Relaxed crystal structures

Y2CuGe3 (Fmmm), relaxed in r2SCAN:
{"group": "Fmmm", "cell": {"a": 8.153, "b": 8.216, "c": 14.219}, "sites": [["Y", "8f", 0.25, 0.25, 0.25], ["Y", "8g", 0.2428, 0, 0], ["Cu", "8i", 0, 0, 0.3329], ["Ge", "8i", 0, 0, 0.1708], ["Ge", "16m", 0, 0.2392, 0.4144]]}

Y2CuGe3 (Fmmm), relaxed in PBEsol:
{"group": "Fmmm", "cell": {"a": 7.974, "b": 8.188, "c": 14.181}, "sites": [["Y", "8f", 0.25, 0.25, 0.25], ["Y", "8g", 0.2425, 0, 0], ["Cu", "8i", 0, 0, 0.333], ["Ge", "8i", 0, 0, 0.171], ["Ge", "16m", 0, 0.2396, 0.4144]]}
